Relaxed point defects in TaAl7 (Fm-3m)

Each is one defect in a periodic cell, named by the atoms that it adds and removes. Nearby atoms may have rearranged, and its site needn't be the most stable one. Unless it was free, the lattice is the bulk crystal's, which may come from another functional.

One Ta vacancy (Al42Ta5), relaxed in r2SCAN:
47
Lattice="7.9978 3.9989 -3.9989 3.9989 -7.9978 -3.9989 -7.9978 3.9989 -3.9989" pbc="T T T"
Al 2.022 0.005 -10.023
Al 5.979 -0.001 -10.011
Al 3.986 -0.001 -8.055
Al -2.022 -2.026 -7.993
Al 1.971 -2.023 -7.992
Al 6.021 -2.016 -7.999
Ta 0 -0.004 -8.002
Al 1.977 2.018 -8
Al -0.013 4.056 -7.997
Al 1.98 6.012 -7.996
Al 1.976 -4 -6.015
Al 6.026 -3.993 -6.022
Al -3.999 -2.015 -6.014
Al -0.002 -1.99 -5.982
Al 3.999 -1.998 -5.996
Al 8 -1.984 -5.988
Al -1.977 -0.002 -5.98
Al 1.999 0 -5.998
Al 5.976 0.002 -6.017
Al -4.001 1.984 -6.008
Al 0 1.998 -6
Al 4.001 1.99 -6.014
Al -2.028 3.993 -5.974
Al 2.022 4 -5.982
Al -0.001 6.012 -6.012
Al 2.019 -6.012 -4
Al 4.012 -4.056 -4
Ta 0 -3.995 -3.995
Al -1.999 -1.999 -3.999
Al 2.022 -2.018 -3.997
Al 5.998 -1.999 -3.999
Ta -3.999 -0.004 -4.003
Ta 3.999 0.004 -3.995
Al -2.022 2.016 -3.998
Al 2.028 2.023 -4.005
Al 6.021 2.026 -4.004
Al -4.077 3.987 -3.987
Ta 0 3.999 -3.999
Al 4.077 4.011 -4.011
Al 0.013 0.001 -3.941
Al 1.999 -3.999 -1.999
Al 0 -1.984 -1.984
Al -1.98 0.001 -1.986
Al 1.977 -0.005 -1.973
Al -3.999 1.999 -1.999
Al 0.001 1.985 -1.985
Al 3.999 1.999 -1.999

One Al vacancy (Al41Ta6), relaxed in r2SCAN:
47
Lattice="7.9978 3.9989 -3.9989 3.9989 -7.9978 -3.9989 -7.9978 3.9989 -3.9989" pbc="T T T"
Al 0.003 -1.979 -9.986
Al 7.994 -1.988 -9.976
Al 1.999 0 -9.997
Al 5.995 -0.012 -10.007
Al 3.996 1.979 -10.008
Al 2.011 3.986 -9.988
Al 0 -3.992 -7.991
Al 7.998 -3.962 -7.961
Al -1.999 -1.999 -7.998
Al 2.003 -2.009 -8.01
Al 5.998 -1.999 -7.998
Al 9.993 -1.99 -7.986
Al 3.999 -0.037 -8.034
Al 2.014 2 -8.013
Al 5.978 1.976 -8.008
Al 0 3.999 -7.998
Al 2.011 5.989 -7.985
Ta -0.005 0.017 -7.908
Al 3.999 -5.973 -5.973
Al 1.999 -3.999 -5.998
Al 6.002 -3.987 -5.989
Al 0 -2.025 -6.024
Al 4.002 -2.011 -6.019
Al 7.998 -1.994 -5.993
Al -2.02 -0.007 -6.013
Al 2.019 -0.01 -6.022
Al 5.983 -0.016 -5.998
Al -3.999 1.999 -5.998
Al -0.005 2.005 -6.004
Al 3.999 1.999 -5.998
Al 8.003 1.994 -5.993
Al -2.011 4.012 -6.008
Al 2.014 4.014 -5.999
Al 5.978 4.009 -5.975
Al 0 5.993 -6.004
Al 3.999 -4.006 -4.006
Ta 0.005 -3.909 -3.982
Al 2.02 -2.014 -4.006
Al 5.986 -1.99 -4.012
Ta -3.919 -0.006 -3.993
Ta 3.919 0.006 -4.005
Al -2.02 2.014 -3.992
Al 2.019 2.023 -3.989
Al 5.983 1.999 -3.983
Ta -0.005 3.909 -4.016
Al 2.02 0.007 -1.985
Ta 0.005 -0.017 -0.089

One interstitial H atom (Al28HTa4), relaxed in r2SCAN with the lattice free:
33
Lattice="-0.0618 0.0618 -8.0189 8.0189 0.0618 0.0618 7.8952 -7.8952 -7.8952" pbc="T T T"
Al 11.794 -7.757 -15.831
Al 7.865 -5.846 -13.92
Al 11.875 -5.806 -13.88
Al 5.881 -5.875 -11.947
Al 9.882 -5.846 -11.903
Ta 7.889 -3.852 -11.927
Al 11.902 -3.847 -11.921
Al 3.889 -1.947 -10.021
Al 13.941 -7.81 -9.898
Al 7.909 -5.875 -9.919
Al 11.914 -5.885 -9.875
Al 5.901 -3.89 -9.939
Al 9.912 -3.873 -9.919
Al 7.927 -1.865 -9.939
H 4.928 -0.892 -8.966
Al 1.964 -1.924 -7.995
Ta -0.033 0.061 -8.014
Al 9.904 -5.867 -7.894
Al 13.918 -5.885 -7.871
Al 7.945 -3.908 -7.921
Ta 11.933 -3.887 -7.89
Al 5.984 -1.947 -7.927
Al 3.957 -1.924 -6.002
Al 1.947 0.057 -5.985
Al 5.961 0.08 -6.002
Al 5.943 -3.935 -5.931
Al 9.944 -3.89 -5.901
Al 7.971 -1.906 -5.931
Al -0.012 0.03 -4.026
Ta 3.976 0.061 -4.005
Al 5.963 -1.927 -3.946
Al 9.974 -1.906 -3.928
Al 2.026 0.018 -1.98
